Relaxed point defects in Ti3N2 (Fddd)

Each is one defect in a periodic cell, named by the atoms that it adds and removes. Nearby atoms may have rearranged, and its site needn't be the most stable one. Unless it was free, the lattice is the bulk crystal's, which may come from another functional.

Cu in place of one Ti atom (CuN32Ti47), relaxed in r2SCAN:
80
Lattice="4.2144 0 8.9668 -8.4289 -5.9632 0 16.8577 0 0" pbc="T T T"
N -2.089 -4.468 0.009
Ti 0 -4.536 0
N 6.277 -4.487 0.015
Ti -4.171 -4.404 0.001
Ti 4.171 -4.404 -0.001
Cu 8.429 -4.005 0
Ti 4.207 -1.55 0.002
N 2.097 -1.476 0.007
N 10.54 -1.501 0.011
Ti 0 -1.357 0
Ti 8.429 -1.403 0
Ti -6.416 -5.913 1.403
Ti 2.056 -5.942 1.439
Ti 2.142 -3.001 1.439
Ti 6.26 -2.969 1.423
Ti 10.602 -3.031 1.418
Ti -2.145 -2.939 1.434
Ti 6.369 -0.036 1.44
Ti 14.833 -0.015 1.427
N 4.2 -2.983 1.496
N 12.658 -2.983 1.497
N 8.428 -0.003 1.5
N 16.86 -0.036 1.547
Ti -4.268 -4.451 3.043
N 2.105 -4.484 2.985
Ti 4.16 -4.458 3.035
Ti 8.475 -4.529 3.016
N 10.531 -4.477 2.971
Ti 4.26 -1.532 3.037
N 6.318 -1.502 2.982
Ti 8.374 -1.477 3.043
Ti 12.701 -1.533 3.045
N 14.754 -1.5 2.992
Ti 0.047 -4.519 3.052
Ti -0.054 -1.489 3.074
Ti 2.107 -5.913 4.483
Ti 10.536 -5.897 4.483
Ti 2.107 -3.065 4.483
Ti 10.536 -3.065 4.483
N 0.001 -3.001 4.489
N 4.213 -3.001 4.478
N 8.429 -2.996 4.469
N 12.643 -2.996 4.498
Ti 6.323 -2.93 4.472
Ti 14.749 -2.93 4.495
Ti 6.319 -0.077 4.48
Ti 14.753 -0.077 4.486
N 4.211 -0.009 4.469
N 8.428 -0.016 4.498
N 12.644 -0.016 4.469
N 16.861 -0.009 4.498
Ti 0.054 -4.458 5.932
Ti 4.167 -4.519 5.915
Ti 8.482 -4.451 5.923
Ti 4.268 -1.489 5.893
Ti 8.372 -1.533 5.922
Ti 12.698 -1.477 5.924
Ti 16.813 -1.532 5.93
N 2.109 -4.484 5.982
N 10.542 -4.477 5.996
Ti 12.597 -4.529 5.951
N 6.318 -1.5 5.975
N 14.754 -1.502 5.985
N 4.212 -0.036 7.42
Ti 2.159 -5.942 7.527
N 0.015 -2.983 7.471
Ti 2.072 -3.001 7.528
N 8.414 -2.983 7.47
Ti 10.471 -3.031 7.549
Ti 14.812 -2.969 7.544
Ti 6.359 -2.939 7.532
Ti 6.239 -0.015 7.54
N 12.644 -0.003 7.467
Ti 14.703 -0.036 7.527
Ti 10.631 -5.913 7.564
N -2.063 -4.487 8.952
N 6.303 -4.468 8.958
Ti 16.865 -1.55 8.965
N 10.532 -1.501 8.956
N 18.975 -1.476 8.96

Cu in place of one N atom (CuN31Ti48), relaxed in r2SCAN:
80
Lattice="4.2144 0 8.9668 -8.4289 -5.9632 0 16.8577 0 0" pbc="T T T"
N -2.101 -4.481 0.021
Ti 0.006 -4.541 0.013
N 2.104 -4.469 0.002
Ti -4.195 -4.395 0.001
N 6.326 -1.494 0
N 10.534 -1.48 0.018
Ti 8.428 -1.421 0.012
Ti -6.157 -5.9 1.367
Ti 2.136 -2.983 1.446
Ti 6.291 -2.981 1.444
Ti 10.569 -3.02 1.435
Ti -2.138 -2.938 1.438
Ti 14.584 -0.06 1.374
Ti 6.372 -0.036 1.449
N 0.002 -5.962 1.51
Ti 2.062 -5.926 1.453
N 4.213 -2.985 1.494
N 12.645 -2.976 1.499
Cu 16.859 -0.008 1.543
N 2.108 -4.476 2.995
N 10.557 -4.451 2.99
Ti -4.245 -4.431 3.047
Ti 4.16 -4.438 3.049
Ti 4.271 -1.533 3.037
N 6.326 -1.493 2.987
N 14.723 -1.509 3
Ti 0.053 -4.517 3.061
Ti 12.672 -1.525 3.06
Ti 8.381 -1.446 3.058
Ti 8.496 -4.374 3.16
Ti -0.075 -1.593 3.168
N 4.211 -0.004 4.445
N 4.217 -5.959 4.483
Ti 2.115 -5.9 4.496
Ti 10.519 -5.893 4.45
Ti 2.111 -3.064 4.5
N -0.015 -3.026 4.54
N 4.215 -2.986 4.495
Ti 10.553 -3.022 4.504
N 12.642 -2.977 4.503
Ti 6.322 -2.906 4.49
N 8.444 -2.941 4.532
Ti 14.728 -2.938 4.515
Ti 6.321 -0.065 4.478
Ti 14.759 -0.071 4.471
N 8.43 -0.001 4.515
N 16.855 0 4.512
Ti 4.176 -4.502 5.937
Ti 12.58 -4.515 5.895
Ti 8.477 -4.442 5.947
Ti 4.267 -1.453 5.892
Ti 8.374 -1.502 5.944
Ti 12.692 -1.457 5.941
Ti 0.056 -4.462 5.952
N 2.116 -4.483 5.993
N 10.533 -4.473 5.965
N 6.323 -1.484 5.97
N 14.744 -1.486 5.988
Ti 16.809 -1.523 5.954
N 4.211 0 7.41
N 4.218 -5.962 7.478
Ti 2.167 -5.938 7.54
Ti 10.593 -5.941 7.511
N 0.001 -2.987 7.472
Ti 2.044 -3.031 7.527
Ti 6.379 -2.957 7.51
N 8.428 -2.977 7.472
Ti 10.476 -3.002 7.51
Ti 14.817 -2.935 7.528
Ti 6.256 -0.02 7.515
Ti 14.699 -0.025 7.536
Ti 12.64 -4.408 8.775
Ti 4.21 -1.556 8.771
N -2.089 -4.458 8.927
N 2.088 -1.503 8.929
N 10.521 -4.477 8.954
Ti 8.412 -4.393 8.958
Ti 8.445 -1.569 8.963
Ti 16.841 -1.566 8.962
N 6.334 -1.487 8.954
